Relaxed structures from a DFT study of one added water molecule (whole or as two hydroxyls) in amorphous In-Ga-Zn oxide (In:Ga:Zn = 1:4:1)

They can include metastable forms and reference structures, such as a clean host or a free molecule. Learned potentials proposed many of the starting structures, and made any amorphous part.

A periodic cell (Ga48H2In12O103Zn12), relaxed in r2SCAN:
177
Lattice="12.821 0 0 0 12.821 0 0 0 12.821" pbc="T T T"
O 8.355 12.787 0.016
O 10.928 1.616 0.246
O 6.026 4.962 0.163
Ga 4.472 1.29 0.291
O 11.866 11.43 0.31
O 5.827 10.57 0.455
O 6.276 1.875 0.555
O 8.77 3.8 0.623
O 0.271 7.75 0.589
O 10.554 8.995 0.551
In 3.527 10.926 0.587
Ga 12.743 1.583 0.683
O 1.492 4.871 0.659
In 4.561 6.409 0.777
O 10.582 6.27 0.924
O 2.788 7.446 0.863
Ga 6.923 3.591 0.988
Zn 7.706 7.312 0.973
O 1.588 10.329 1.236
O 3.502 2.751 1.279
O 7.837 9.195 1.255
O 3.785 0.019 1.445
Ga 7.44 0.602 1.437
O 0.755 0.225 1.608
Ga 11.551 7.728 1.632
Ga 9.541 5.047 1.802
O 5.92 7.57 1.84
Ga 9.438 9.709 1.824
Ga 1.446 8.582 1.893
Ga 0.076 11.268 1.904
Zn 10.108 2.216 1.981
Ga 6.088 9.485 2.028
O 0.054 2.9 2.062
Ga 0.635 4.667 2.293
O 4.266 9.968 2.334
Zn 2.443 0.903 2.511
O 8.352 1.746 2.521
O 8.265 6.153 2.539
O 12.44 9.223 2.546
O 9.46 11.298 2.735
O 6.567 12.444 2.696
O 6.563 3.812 2.798
O 4.277 5.525 2.844
O 12.527 6.204 2.821
O 10.443 3.941 2.905
Zn 3.6 3.649 3.048
Zn 6.275 5.736 3.067
O 11.085 1.034 3.155
O 10.092 8.492 3.176
Ga 12.576 1.951 3.634
O 1.815 4.381 3.653
O 1.792 7.993 3.65
O 12.194 11.439 3.69
Ga 7.826 11.519 3.72
O 6.852 9.94 3.768
Zn 5.302 0.587 3.865
Ga 7.582 2.693 3.9
O 3.748 1.842 3.966
Ga 3.816 10.394 4.029
Ga 11.37 9.642 4.103
O 1.258 1.029 4.181
In 3.39 6.819 4.229
O 2.027 10.898 4.243
Ga 10.541 12.426 4.187
In 8.774 7.149 4.317
Ga 12.265 6.722 4.543
O 6.589 6.677 4.712
Ga 10.423 4.19 4.757
O 10.522 6.098 4.788
O 4.264 8.708 4.774
O 4.571 11.857 4.861
O 8.796 12.594 4.857
O 6.562 1.637 4.958
O 12.106 3.113 5.02
O 8.662 3.614 5.046
Ga 0.772 12.208 5.052
O 12.223 8.404 5.24
In 1.299 9.307 5.36
Zn 1.122 4.291 5.451
In 6.267 8.799 5.49
O 10.493 10.493 5.54
Ga 2.902 1.528 5.616
O 11.714 0.254 5.699
O 8.309 8.47 5.793
O 2.723 5.832 5.954
O 0.111 5.975 6.2
O 1.951 0.139 6.439
O 5.144 4.365 6.406
Ga 6.209 5.859 6.356
O 0.345 10.934 6.405
Zn 5.786 2.512 6.49
O 2.356 3.13 6.45
Ga 11.571 1.967 6.563
O 10.543 4.32 6.681
Ga 4.913 12.047 6.658
In 8.344 0.474 6.818
O 4.407 1.108 6.794
O 2.408 8.399 6.839
O 7.858 5.418 6.926
O 9.798 1.929 6.954
O 5.204 10.028 6.978
Ga 11.378 11.541 7.004
O 6.709 12.117 7.004
Ga 8.816 3.601 7.053
O 5.452 7.36 7.08
In 9.774 9.081 7.085
Ga 3.491 4.523 7.215
Ga 11.339 5.826 7.284
Ga 1.548 6.822 7.353
Ga 4.131 8.561 7.493
O 7.351 2.476 7.666
O 12.715 2.637 7.79
O 10.066 7.058 7.835
O 9.702 12.002 7.809
Ga 1.279 12.382 8.042
O 11.278 10.003 8.255
O 12.306 12.723 8.268
Zn 1.787 2.542 8.354
O 2.557 5.688 8.442
Ga 8.616 6.034 8.487
O 0.364 7.802 8.507
O 8.286 9.672 8.479
In 6.415 10.807 8.678
O 4.486 11.891 8.718
Zn 4.322 1.083 8.822
O 3.713 3.307 8.755
O 12.117 5.306 8.842
O 1.496 10.758 8.906
O 8.855 4.26 8.982
Ga 0.082 9.551 8.97
O 2.262 0.776 9.219
O 3.881 8.847 9.272
Ga 12.171 3.577 9.364
Ga 7.338 3.145 9.456
Ga 9.31 11.267 9.499
O 7.648 6.946 9.74
Ga 11.571 0.536 9.816
O 7.647 12.081 9.755
O 5.761 1.895 9.901
O 11.089 2.273 10.023
O 1.113 3.513 9.982
Zn 12.423 6.779 10.033
In 3.223 10.821 10.04
Ga 2.123 5.032 10.109
Ga 8.044 8.704 10.08
O 6.16 4.462 10.188
Ga 4.596 3.35 10.422
O 6.404 9.498 10.442
O 10.358 12.295 10.644
Ga 4.849 8.566 10.827
O 9.357 9.792 10.819
O 8.175 2.314 10.885
O 1.288 6.426 10.947
O 12.541 9.882 10.863
O 0.111 0.25 11.027
O 10.934 7.491 10.97
Ga 1.901 0.955 11.098
In 7.082 0.595 11.179
Ga 6.701 5.856 11.294
O 3.405 4.544 11.409
O 10.921 4.682 11.357
O 3.581 1.951 11.546
O 5.277 7.025 11.637
Ga 10.934 9.224 11.596
In 9.928 2.96 11.667
O 3.708 9.701 11.714
O 2.221 11.918 11.69
Ga 0.354 11.394 11.783
Ga 10.105 6.173 11.934
O 5.261 12.671 11.95
O 8.266 6.437 12.185
O 1.182 2.192 12.346
H 6.342 10.213 12.537
H 5.581 11.918 12.52
Zn 10.261 12.518 12.598
Ga 2.507 3.436 12.692
Ga 1.459 6.575 12.726

A periodic cell (Ga48H2In12O103Zn12), relaxed in HSE06:
177
Lattice="12.821 0 0 0 12.821 0 0 0 12.821" pbc="T T T"
O 8.356 12.815 0.023
O 10.928 1.632 0.246
O 6.014 4.988 0.184
Ga 4.475 1.289 0.287
O 11.88 11.443 0.305
O 10.562 9.014 0.545
O 5.825 10.57 0.453
O 6.265 1.9 0.578
O 8.753 3.818 0.625
O 0.281 7.733 0.6
In 3.525 10.917 0.589
Ga 12.742 1.596 0.681
O 1.494 4.862 0.665
In 4.568 6.441 0.791
O 10.56 6.292 0.938
O 2.789 7.439 0.851
Ga 6.913 3.612 0.998
Zn 7.71 7.324 0.983
O 3.496 2.747 1.276
O 7.843 9.208 1.264
O 1.598 10.328 1.258
O 3.767 0.013 1.414
Ga 7.435 0.63 1.437
O 0.747 0.24 1.611
Ga 11.552 7.737 1.624
Ga 9.529 5.053 1.805
O 5.923 7.588 1.844
Ga 9.446 9.707 1.827
Ga 1.442 8.58 1.895
Ga 0.086 11.281 1.894
Zn 10.112 2.219 1.994
Ga 6.095 9.499 2.031
O 0.032 2.901 2.064
Ga 0.633 4.659 2.295
O 4.279 9.988 2.338
Zn 2.445 0.902 2.507
O 8.348 1.766 2.523
O 8.267 6.168 2.549
O 12.44 9.213 2.538
O 9.467 11.289 2.744
O 6.583 12.46 2.696
O 6.566 3.834 2.806
O 12.535 6.193 2.833
O 10.426 3.95 2.907
O 4.27 5.551 2.859
Zn 3.595 3.655 3.041
Zn 6.271 5.755 3.077
O 11.082 1.023 3.158
O 10.098 8.495 3.175
Ga 12.573 1.94 3.632
O 1.808 4.351 3.648
O 1.816 8.007 3.645
O 12.202 11.429 3.681
Ga 7.831 11.521 3.709
O 6.847 9.951 3.772
Zn 5.308 0.585 3.883
Ga 7.579 2.709 3.9
O 3.735 1.829 3.968
Ga 3.827 10.392 4.034
Ga 11.38 9.639 4.097
O 1.246 1.018 4.181
In 3.393 6.835 4.243
Ga 10.544 12.414 4.187
In 8.784 7.157 4.316
O 2.045 10.894 4.268
Ga 12.254 6.718 4.545
O 6.606 6.681 4.725
Ga 10.415 4.187 4.758
O 10.515 6.098 4.789
O 4.279 8.708 4.774
O 4.585 11.849 4.873
O 8.799 12.575 4.863
O 6.553 1.659 4.951
O 12.088 3.1 5.013
O 8.661 3.611 5.052
Ga 0.776 12.202 5.052
O 12.247 8.403 5.218
Zn 1.135 4.297 5.449
In 1.307 9.307 5.358
In 6.276 8.797 5.488
O 10.505 10.48 5.539
Ga 2.903 1.522 5.621
O 11.706 0.241 5.698
O 8.315 8.48 5.777
O 2.716 5.831 5.946
O 0.104 5.977 6.203
O 1.94 0.146 6.442
O 5.142 4.373 6.418
Ga 6.209 5.862 6.36
O 0.35 10.93 6.396
Ga 11.562 1.959 6.544
Zn 5.792 2.512 6.5
O 2.36 3.128 6.451
O 10.536 4.318 6.677
Ga 4.927 12.047 6.664
In 8.365 0.457 6.816
O 4.406 1.101 6.798
O 2.415 8.392 6.827
O 9.792 1.923 6.947
O 7.846 5.41 6.939
O 5.225 10.028 6.98
Ga 11.384 11.526 6.999
O 6.711 12.145 7.038
Ga 8.813 3.597 7.055
O 5.448 7.365 7.07
In 9.762 9.084 7.083
Ga 3.489 4.521 7.214
Ga 11.33 5.82 7.282
Ga 1.548 6.824 7.352
Ga 4.139 8.57 7.488
O 7.354 2.478 7.675
O 12.707 2.611 7.777
O 10.057 7.056 7.815
O 9.707 11.988 7.812
Ga 1.274 12.379 8.041
O 11.285 9.983 8.229
Zn 1.79 2.533 8.349
O 12.303 12.704 8.271
O 2.547 5.679 8.433
Ga 8.616 6.03 8.486
O 0.377 7.795 8.519
O 8.277 9.674 8.465
In 6.417 10.813 8.683
O 4.484 11.872 8.723
Zn 4.325 1.066 8.83
O 3.715 3.311 8.755
O 12.081 5.292 8.846
O 1.491 10.751 8.898
O 8.851 4.26 8.978
Ga 0.078 9.544 8.964
O 2.26 0.768 9.217
Ga 12.173 3.559 9.332
O 3.881 8.846 9.267
Ga 7.342 3.146 9.46
Ga 9.31 11.268 9.502
O 7.66 6.945 9.74
Ga 11.569 0.54 9.809
O 7.648 12.063 9.775
O 5.763 1.893 9.905
O 11.093 2.276 10.027
O 1.106 3.513 9.957
Zn 12.424 6.757 10.037
In 3.21 10.809 10.03
Ga 2.125 5.019 10.101
Ga 8.036 8.704 10.059
O 6.167 4.451 10.216
Ga 4.597 3.341 10.416
O 6.401 9.493 10.425
O 10.36 12.297 10.639
Ga 4.849 8.571 10.82
O 9.364 9.777 10.789
O 8.185 2.307 10.879
O 12.527 9.885 10.851
O 0.11 0.254 11.013
O 1.286 6.398 10.955
O 10.939 7.479 10.983
Ga 1.903 0.944 11.098
In 7.1 0.594 11.176
Ga 6.689 5.86 11.308
O 3.396 4.518 11.396
O 10.892 4.686 11.392
O 3.581 1.934 11.545
O 5.268 7.033 11.636
Ga 10.928 9.214 11.585
In 9.926 2.963 11.667
O 3.723 9.722 11.703
O 2.205 11.904 11.671
Ga 0.339 11.4 11.76
Ga 10.088 6.179 11.949
O 5.303 12.687 11.97
O 8.252 6.45 12.187
O 1.183 2.187 12.339
H 6.33 10.213 12.533
H 5.599 11.928 12.534
Zn 10.266 12.538 12.592
Ga 2.507 3.428 12.69
Ga 1.462 6.56 12.729

A periodic cell (Ga48H2In12O103Zn12), relaxed in r2SCAN:
177
Lattice="12.821 0 0 0 12.821 0 0 0 12.821" pbc="T T T"
O 8.213 12.578 0
O 6.062 4.976 0.098
O 6.197 10.494 0.143
O 10.846 1.576 0.196
H 6.978 11.086 0.203
Ga 4.417 1.373 0.272
O 11.839 11.414 0.261
In 3.718 11.217 0.419
O 6.277 1.893 0.49
O 0.295 7.809 0.512
O 10.544 8.966 0.502
Ga 12.672 1.573 0.628
O 8.782 3.801 0.565
O 1.405 4.897 0.566
In 4.542 6.349 0.69
O 2.809 7.448 0.736
O 10.635 6.242 0.843
Ga 6.933 3.596 0.925
Zn 7.718 7.278 0.885
O 3.557 2.913 1.149
O 1.692 10.426 1.139
Ga 7.395 0.609 1.382
O 7.893 9.122 1.363
O 0.688 0.23 1.569
O 3.805 0.176 1.608
Ga 11.597 7.733 1.581
Ga 9.557 5.062 1.741
O 5.914 7.533 1.747
Ga 1.532 8.668 1.734
Ga 9.507 9.703 1.822
Ga 0.092 11.237 1.845
Zn 10.075 2.236 1.93
O 12.788 2.916 1.997
Ga 6.149 9.392 2.037
O 4.44 10.134 2.125
Ga 0.566 4.686 2.204
O 8.324 1.732 2.457
O 8.282 6.169 2.474
O 12.473 9.312 2.453
Zn 2.319 0.845 2.553
O 6.551 12.388 2.607
O 6.585 3.836 2.728
O 9.464 11.295 2.717
O 4.256 5.527 2.774
O 12.499 6.252 2.765
O 10.405 3.954 2.882
Zn 3.529 3.658 2.974
Zn 6.262 5.739 3.002
O 11.025 1.061 3.134
O 10.175 8.475 3.149
O 1.854 8.075 3.491
Ga 12.508 1.995 3.591
O 1.743 4.389 3.562
Zn 5.187 0.588 3.681
Ga 7.807 11.527 3.682
O 12.185 11.471 3.659
Ga 7.542 2.676 3.838
O 6.872 9.926 3.759
Ga 3.846 10.437 3.84
O 3.666 1.895 3.937
In 3.378 6.845 4.136
Ga 11.418 9.672 4.068
O 2.058 10.961 4.12
O 1.171 1.063 4.16
In 8.763 7.185 4.245
Ga 10.519 12.436 4.153
Ga 12.207 6.724 4.499
O 4.301 8.745 4.56
Ga 10.363 4.184 4.737
O 6.583 6.671 4.652
O 6.454 1.624 4.819
O 10.479 6.098 4.77
O 4.591 11.854 4.763
O 8.769 12.599 4.825
O 12.056 3.128 5.001
O 8.622 3.553 5.019
Ga 0.729 12.227 5.006
O 12.295 8.415 5.152
In 1.36 9.347 5.225
Zn 1.092 4.309 5.372
In 6.236 8.794 5.453
O 10.483 10.471 5.507
Ga 2.866 1.558 5.589
O 11.668 0.251 5.686
O 2.682 5.839 5.844
O 8.283 8.449 5.766
O 0.065 5.97 6.144
O 5.105 4.356 6.33
Ga 6.182 5.843 6.286
O 0.349 10.92 6.326
O 1.918 0.155 6.387
Zn 5.758 2.496 6.386
O 2.295 3.154 6.409
Ga 11.539 1.973 6.55
Ga 4.901 12.051 6.563
O 4.376 1.101 6.738
O 10.477 4.31 6.658
O 2.423 8.397 6.714
In 8.331 0.444 6.8
O 7.805 5.367 6.898
O 5.159 10.013 6.924
O 6.689 12.089 6.948
O 9.768 1.907 6.955
Ga 8.763 3.557 7.03
O 5.393 7.347 6.99
Ga 11.358 11.519 6.966
Ga 3.454 4.538 7.139
In 9.741 9.072 7.058
Ga 11.299 5.809 7.239
Ga 1.516 6.844 7.242
Ga 4.097 8.554 7.471
O 7.294 2.42 7.612
O 12.654 2.639 7.803
O 10.019 7.033 7.808
O 9.666 11.969 7.802
Ga 1.267 12.394 7.997
O 11.275 9.978 8.19
O 12.286 12.683 8.237
Zn 1.725 2.587 8.327
O 2.524 5.722 8.346
Ga 8.58 5.978 8.448
O 0.368 7.829 8.412
O 8.24 9.66 8.443
In 6.374 10.794 8.623
O 3.653 3.347 8.695
O 4.463 11.887 8.658
Zn 4.259 1.081 8.752
O 12.093 5.315 8.794
Ga 0.088 9.573 8.905
O 1.511 10.767 8.851
O 8.789 4.197 8.966
O 2.224 0.804 9.163
O 3.826 8.838 9.243
Ga 7.276 3.047 9.433
Ga 12.105 3.605 9.397
Ga 9.231 11.281 9.502
O 7.6 6.921 9.67
Ga 11.538 0.513 9.776
O 5.668 1.875 9.85
O 7.551 12.053 9.777
Zn 12.415 6.827 9.928
O 11.04 2.244 9.982
O 1.07 3.56 9.971
Ga 2.095 5.081 10.023
Ga 8.028 8.668 10.028
In 3.225 10.855 10.018
O 6.137 4.42 10.148
Ga 4.53 3.375 10.363
O 6.385 9.459 10.414
O 10.323 12.276 10.618
Ga 4.807 8.533 10.772
O 9.328 9.767 10.783
O 12.532 9.893 10.803
O 8.078 2.166 10.862
O 1.269 6.486 10.857
O 10.938 7.485 10.916
O 0.08 0.256 10.988
Ga 1.861 0.991 11.047
In 6.802 0.507 11.211
Ga 6.701 5.838 11.216
O 3.37 4.636 11.34
O 10.875 4.617 11.251
O 3.486 2.061 11.478
Ga 10.931 9.222 11.546
In 9.828 2.91 11.584
O 5.271 7.003 11.568
O 2.201 11.957 11.63
O 3.827 9.783 11.694
Ga 0.344 11.4 11.752
Ga 10.132 6.14 11.861
O 8.288 6.434 12.095
H 6.298 10.095 12.065
O 4.987 12.697 12.058
O 1.133 2.195 12.328
Ga 2.454 3.48 12.592
Ga 1.445 6.598 12.636
Zn 10.177 12.487 12.56

A periodic cell (Ga48H2In12O103Zn12), relaxed in HSE06:
177
Lattice="12.821 0 0 0 12.821 0 0 0 12.821" pbc="T T T"
O 8.208 12.599 0.007
O 6.048 5.001 0.123
O 6.221 10.489 0.132
O 10.846 1.593 0.192
H 6.984 11.097 0.186
Ga 4.419 1.367 0.267
O 11.852 11.426 0.252
In 3.712 11.214 0.411
O 6.268 1.913 0.506
O 0.302 7.79 0.524
O 10.552 8.987 0.498
Ga 12.671 1.584 0.625
O 8.763 3.817 0.57
O 1.409 4.888 0.573
In 4.55 6.385 0.709
O 2.808 7.442 0.726
Ga 6.92 3.614 0.937
O 10.604 6.27 0.862
Zn 7.718 7.287 0.906
O 3.551 2.905 1.147
O 1.7 10.423 1.153
Ga 7.386 0.63 1.383
O 7.899 9.13 1.383
O 0.675 0.241 1.572
O 3.775 0.167 1.568
Ga 11.597 7.741 1.578
Ga 9.543 5.066 1.746
Ga 1.528 8.666 1.735
O 5.913 7.553 1.759
Ga 9.516 9.699 1.829
Ga 0.097 11.242 1.832
Zn 10.074 2.237 1.939
O 12.77 2.917 1.997
Ga 6.157 9.406 2.046
O 4.455 10.156 2.124
Ga 0.564 4.679 2.205
O 12.472 9.311 2.442
Zn 2.318 0.844 2.549
O 8.317 1.748 2.458
O 8.281 6.177 2.491
O 6.562 12.411 2.619
O 6.584 3.85 2.739
O 9.47 11.285 2.728
O 4.25 5.551 2.789
O 12.503 6.242 2.772
O 10.391 3.961 2.883
Zn 3.527 3.662 2.966
Zn 6.258 5.751 3.019
O 11.02 1.053 3.137
O 10.186 8.474 3.149
O 1.873 8.086 3.487
Ga 12.504 1.983 3.584
O 1.735 4.361 3.557
Zn 5.205 0.593 3.721
Ga 7.813 11.53 3.676
O 12.193 11.462 3.652
Ga 7.543 2.691 3.84
O 6.862 9.942 3.768
Ga 3.86 10.438 3.842
O 3.659 1.88 3.938
In 3.38 6.861 4.148
Ga 11.43 9.67 4.064
O 2.077 10.955 4.142
O 1.162 1.053 4.157
In 8.775 7.187 4.248
Ga 10.523 12.425 4.151
Ga 12.203 6.723 4.498
O 4.313 8.746 4.56
Ga 10.359 4.182 4.736
O 6.599 6.675 4.667
O 6.458 1.65 4.828
O 10.479 6.098 4.772
O 4.599 11.849 4.777
O 8.774 12.58 4.833
O 12.041 3.115 4.991
O 8.623 3.556 5.023
Ga 0.733 12.221 5.003
O 12.321 8.415 5.129
In 1.37 9.348 5.225
Zn 1.104 4.314 5.37
In 6.244 8.79 5.451
O 10.495 10.457 5.507
Ga 2.869 1.552 5.592
O 11.662 0.238 5.683
O 8.291 8.462 5.745
O 2.678 5.844 5.838
O 0.061 5.974 6.146
O 5.104 4.367 6.344
Ga 6.183 5.848 6.294
O 0.356 10.918 6.317
O 1.906 0.163 6.388
Zn 5.763 2.499 6.407
O 2.304 3.153 6.406
Ga 11.531 1.962 6.526
Ga 4.914 12.049 6.57
O 4.375 1.093 6.742
O 10.473 4.308 6.652
O 2.427 8.395 6.71
In 8.349 0.432 6.797
O 9.765 1.903 6.945
O 7.795 5.363 6.912
O 5.181 10.014 6.925
Ga 8.762 3.555 7.033
O 5.391 7.354 6.981
Ga 11.363 11.506 6.96
O 6.691 12.118 6.982
Ga 3.453 4.539 7.139
In 9.73 9.076 7.056
Ga 11.29 5.806 7.233
Ga 1.515 6.847 7.243
Ga 4.104 8.565 7.465
O 7.302 2.421 7.623
O 12.654 2.609 7.779
O 10.011 7.032 7.788
O 9.668 11.958 7.804
Ga 1.259 12.388 7.993
O 11.282 9.96 8.164
O 12.281 12.667 8.238
Zn 1.736 2.572 8.315
O 2.513 5.713 8.338
Ga 8.583 5.974 8.449
O 0.376 7.819 8.428
O 8.23 9.659 8.428
In 6.378 10.802 8.629
O 3.658 3.353 8.694
O 4.461 11.867 8.663
Zn 4.264 1.061 8.76
O 12.052 5.298 8.796
O 1.503 10.76 8.845
Ga 0.082 9.563 8.901
O 8.786 4.197 8.961
O 2.223 0.794 9.16
O 3.829 8.838 9.238
Ga 12.116 3.577 9.346
Ga 7.281 3.05 9.439
Ga 9.23 11.285 9.505
O 7.615 6.918 9.674
Ga 11.535 0.518 9.767
O 7.55 12.037 9.798
O 5.671 1.875 9.852
O 1.066 3.553 9.937
Zn 12.41 6.798 9.937
O 11.045 2.25 9.984
Ga 2.095 5.065 10.014
Ga 8.022 8.67 10.007
In 3.211 10.842 10.005
O 6.144 4.409 10.18
Ga 4.53 3.366 10.358
O 6.384 9.455 10.397
O 10.324 12.283 10.612
Ga 4.808 8.54 10.767
O 9.335 9.756 10.752
O 12.519 9.894 10.793
O 8.087 2.162 10.86
O 1.263 6.452 10.865
O 10.939 7.477 10.93
O 0.082 0.258 10.969
Ga 1.864 0.983 11.043
In 6.813 0.511 11.21
Ga 6.687 5.844 11.233
O 3.36 4.608 11.326
O 10.836 4.629 11.29
O 3.486 2.043 11.477
Ga 10.925 9.213 11.537
In 9.826 2.919 11.582
O 5.26 7.011 11.569
O 2.189 11.944 11.611
O 3.837 9.801 11.679
Ga 0.329 11.407 11.728
Ga 10.106 6.153 11.881
O 8.266 6.453 12.104
H 6.311 10.099 12.056
O 5.019 12.701 12.068
O 1.133 2.192 12.318
Ga 2.456 3.47 12.591
Ga 1.446 6.582 12.64
Zn 10.177 12.509 12.552
